Relaxed structures from a DFT study of a Ta vacancy in a stack of monoclinic HfO2(001) between TaN(001) electrodes

They can include metastable forms and reference structures, such as a clean host or a free molecule. Learned potentials proposed many of the starting structures, and made any amorphous part.

A periodic cell (Hf60N65O120Ta65), relaxed in r2SCAN:
310
Lattice="11.465 0 0 0.1213 11.555 0 -0.4724 -0.1275 27.6599" pbc="T T T"
Ta 5.279 8.222 0.008
N 7.339 9.01 0.013
Ta 2.534 10.182 0.03
Ta 6.698 11.197 0.001
Ta 11.377 0.108 0.061
Ta 8.783 2.323 0.054
Ta 1.724 3.229 0.111
Ta 5.925 3.792 0.099
Ta 10.22 4.667 0.144
Ta 7.6 6.77 0.057
Ta 9.696 9.326 0.113
N 9.273 11.505 0.111
N 8.073 4.412 0.178
N 0.942 5.217 0.155
Ta 3.146 5.75 0.226
Ta 0.973 7.404 0.151
N 3.083 7.952 0.23
Ta 6.162 1.682 1.976
Ta 5.769 6.398 2.035
Ta 9.905 7.317 2.05
Ta 0.285 9.718 2.025
N 11.369 0.471 2.147
Ta 10.662 2.659 2.069
Ta 4.604 10.757 2.125
N 6.88 11.082 2.112
Ta 9.229 0.071 2.25
Ta 2.112 0.687 2.162
N 8.36 2.034 2.184
N 1.427 3.012 2.215
Ta 3.57 3.707 2.192
N 5.955 3.979 2.217
N 10.323 4.955 2.232
N 7.921 6.565 2.18
N 5.137 8.525 2.173
Ta 7.39 8.792 2.192
N 2.476 9.968 2.175
N 4.062 1.472 2.295
Ta 8.178 4.194 2.347
Ta 1.119 5.286 2.318
N 3.843 5.828 2.26
N 0.551 7.527 2.329
Ta 2.733 7.694 2.268
N 9.502 9.499 2.304
N 1.868 0.989 4.336
N 6.3 1.803 4.282
N 10.885 2.586 4.327
N 3.873 3.515 4.34
Ta 6.159 3.926 4.348
Ta 10.083 4.529 4.305
N 8.026 4.993 4.304
N 5.561 6.208 4.348
Ta 7.761 7.001 4.315
N 7.418 9.231 4.251
N 0.4 9.732 4.257
Ta 2.497 10.357 4.317
N 4.6 10.441 4.287
Ta 6.643 11.213 4.313
N 8.705 0.012 4.38
Ta 11.101 0.419 4.353
Ta 8.527 2.169 4.404
Ta 1.665 3.279 4.369
N 0.604 5.156 4.371
Ta 3.317 5.776 4.383
N 9.961 7.291 4.356
N 2.946 8.025 4.406
Ta 5.334 8.37 4.363
Ta 9.717 9.587 4.412
Ta 4.159 1.186 4.498
Ta 0.732 7.302 4.488
Ta 8.12 4.288 6.291
N 10.304 4.682 6.422
N 7.977 6.66 6.447
Ta 7.229 8.791 6.356
N 6.91 10.98 6.436
N -0.033 0.641 6.54
Ta 2.191 0.801 6.525
Ta 10.501 2.496 6.528
N 1.402 3.024 6.493
Ta 3.542 3.846 6.493
N 5.924 4.03 6.517
Ta 1 5.194 6.475
N 3.751 5.991 6.535
Ta 2.662 7.804 6.522
N 0.543 7.983 6.53
N 4.965 8.484 6.472
N 9.459 9.279 6.527
Ta 0.136 10.033 6.47
N 2.423 10.109 6.457
Ta 4.623 10.665 6.466
Ta 8.918 0.024 6.561
Ta 6.224 1.571 6.588
N 4.105 1.83 6.589
N 8.299 2.208 6.641
Ta 5.771 6.333 6.616
Ta 10.09 6.926 6.577
N 8.107 4.413 8.496
Ta 10.149 4.925 8.525
Ta 2.982 5.85 8.534
Ta 5.388 8.363 8.539
N 4.805 10.396 8.524
Ta 10.958 0.485 8.63
Ta 4.268 0.886 8.573
Ta 1.883 3.143 8.594
N 3.821 3.827 8.627
Ta 5.984 4.19 8.631
Ta 7.662 6.589 8.605
Ta 0.562 7.233 8.562
N 7.362 8.847 8.576
Ta 9.476 9.575 8.606
N 0.059 9.793 8.646
Ta 2.022 10.347 8.552
Ta 7.015 11.099 8.608
N 1.989 0.974 8.674
Ta 8.449 1.909 8.737
N 6.249 1.772 8.834
N 10.496 2.704 8.781
N 0.903 5.049 8.791
N 9.855 7.088 8.831
N 2.622 8.149 8.754
N 5.428 6.214 8.905
N 8.94 0.003 9.635
O 9.995 4.952 10.585
O 5.145 8.239 10.595
O 1.677 10.153 10.645
O 6.662 10.892 10.605
O -0.052 1.18 10.66
O 2.356 3.019 10.68
O 6.318 4.215 10.732
O 3.193 6.165 10.693
O 9.346 8.966 10.664
O 4.171 11.484 10.694
Hf 2.254 8.155 10.832
O 7.674 6.66 10.863
O 0.386 7.378 10.854
Hf 10.571 3.069 11.005
Hf 5.69 6.211 11.121
Hf 9.758 6.938 11.091
Hf 8.495 10.575 11.424
Hf 3.492 1.584 11.516
Hf 5.16 9.965 11.639
Hf 7.228 2.653 11.71
Hf 2.557 4.652 11.893
Hf 0.612 11.33 11.931
O 5.29 2.139 12.172
O 0.592 4.287 12.224
O 3.365 9.016 12.304
O 10.117 11.152 12.426
O 9.258 2.858 12.64
O 4.524 5.049 12.694
O 2.263 0.463 12.779
O 6.981 9.72 12.825
O 7.661 0.733 12.948
O 5.73 7.255 13.03
O 9.948 5.619 13.127
O 3.052 2.967 13.194
O 0.894 9.657 13.186
O 9.333 8.214 13.318
O 2.232 6.047 13.43
O 0.03 1.299 13.539
O 6.972 3.716 13.454
O 4.734 10.784 13.509
Hf 9.499 0.998 13.971
Hf 4.979 3.282 14.002
Hf 0.309 5.431 13.972
Hf 7.368 7.974 14.017
Hf 2.788 10.091 14.003
Hf 8.74 4.369 14.303
Hf 4.149 6.545 14.282
Hf 10.869 8.974 14.405
Hf 6.506 11.26 14.39
Hf 1.727 1.898 14.454
O 5.497 1.518 14.841
O 7.793 6.121 14.752
O 3.314 8.355 14.824
O 0.865 3.733 14.868
O 10.089 10.764 14.906
O 0.327 7.229 15.16
O 9.568 2.604 15.341
O 5.023 4.914 15.319
O 2.67 0.244 15.383
O 7.372 9.53 15.378
O 8.002 0.552 15.65
O 3.496 2.815 15.723
O 10.359 5.083 15.675
O 5.81 7.466 15.651
O 1.29 9.731 15.683
O 2.996 6.189 16.103
O 7.593 3.964 16.154
O 9.9 8.591 16.243
O 5.395 10.875 16.186
O 0.71 1.613 16.271
Hf 4.357 1.13 16.64
Hf 6.665 5.756 16.58
Hf 2.129 8.027 16.556
Hf -0.234 3.413 16.656
Hf 9.011 10.436 16.672
Hf 8.053 2.195 17.021
Hf 3.497 4.461 17.036
Hf 10.371 6.752 16.965
Hf 5.852 9.073 17.02
Hf 1.323 11.347 17.042
O 8.385 6.433 17.398
O 3.843 8.719 17.419
O 10.771 11.125 17.416
O 6.081 1.791 17.489
O 1.514 4.078 17.477
O 0.796 7.016 17.863
O 3.07 0.102 17.997
O 9.95 2.391 18.021
O 5.395 4.734 17.982
O 7.72 9.355 17.97
O 1.57 9.467 18.231
O 8.357 0.279 18.275
O 10.686 4.842 18.28
O 6.137 7.181 18.312
O 3.824 2.579 18.368
O 3.126 5.522 18.824
O 5.462 10.146 18.84
O 7.696 3.206 18.868
O 10.026 7.652 18.858
O 0.823 0.812 18.954
Hf 8.024 7.431 19.246
Hf 3.46 9.784 19.2
Hf 10.279 0.515 19.262
Hf 5.698 2.863 19.313
Hf 1.11 5.177 19.251
Hf 0.288 8.444 19.571
Hf 7.184 10.838 19.621
Hf 2.527 1.62 19.73
Hf 9.447 3.845 19.684
Hf 4.853 6.145 19.684
O 10.61 10.123 19.837
O 8.497 5.631 20.099
O 4.014 7.99 20.071
O 6.244 1.131 20.21
O 1.616 3.447 20.192
O 1.257 6.833 20.462
O 8.031 9.126 20.502
O 3.437 -0.096 20.593
O 5.742 4.479 20.647
O 10.329 2.168 20.674
O 1.99 9.385 20.75
O 8.754 0.115 20.872
O 11.029 4.765 20.9
O 6.553 7 21.003
O 4.232 2.465 21.072
O 3.663 5.771 21.484
O 10.74 8.107 21.514
O 6.138 10.553 21.475
O 1.561 1.345 21.558
O 8.29 3.443 21.613
Hf 2.769 7.625 21.768
Hf 9.751 9.849 21.764
Hf 0.46 3.08 21.935
Hf 7.399 5.245 21.899
Hf 5.137 0.818 22.034
O 0.062 10.902 22.103
Hf 2.155 10.995 22.117
Hf 6.468 8.742 22.16
Hf 8.734 1.577 22.284
Hf 4.216 4.135 22.501
Hf 10.812 6.277 22.465
O 4.533 8.176 22.743
O 8.883 6.013 22.979
O 8.328 8.905 22.986
O 6.849 1.359 23.093
O 2.266 3.435 23.065
O 1.494 6.699 23.184
O 4.022 11.169 23.181
O 5.927 5.036 23.285
O 2.292 9.119 23.251
O 10.466 2.008 23.362
O -0.009 4.505 23.381
O 9.186 11.297 23.439
O 4.54 2.211 23.736
O 1.601 0.434 24.05
Hf -0.367 -0.053 24.067
O 6.163 9.455 24.08
O 10.815 7.065 24.345
O 3.591 5.082 24.363
Hf 4.103 9.384 24.404
O 11.148 9.609 24.387
Hf 1.591 5.021 24.561
Hf 2.734 1.885 24.736
Hf 1.056 8.267 24.715
Hf 7.971 10.112 24.654
Hf 6.119 1.829 25.238
Hf 5.31 5.79 25.339
Hf 10.19 2.724 25.544
O 1.234 3.131 25.53
Hf 9.215 6.689 25.49
O 8.217 2.218 25.561
O 7.218 6.411 25.573
O 4.567 7.773 25.55
O 6.757 11.377 25.638
O 5.723 3.783 25.715
O 9.836 4.726 25.684
O 8.917 8.812 25.724
O 2.401 9.544 25.679
O 10.654 0.647 25.806
O 1.489 6.55 25.9
N -0.047 9.359 27.377
N 6.083 1.641 27.467
N 4.998 5.846 27.506
N 1.545 0.761 27.638
Ta 3.791 1.184 27.602
N 10.543 2.476 27.597
N 9.454 6.839 27.578
N 4.255 10.414 27.59
N 3.348 3.431 27.652
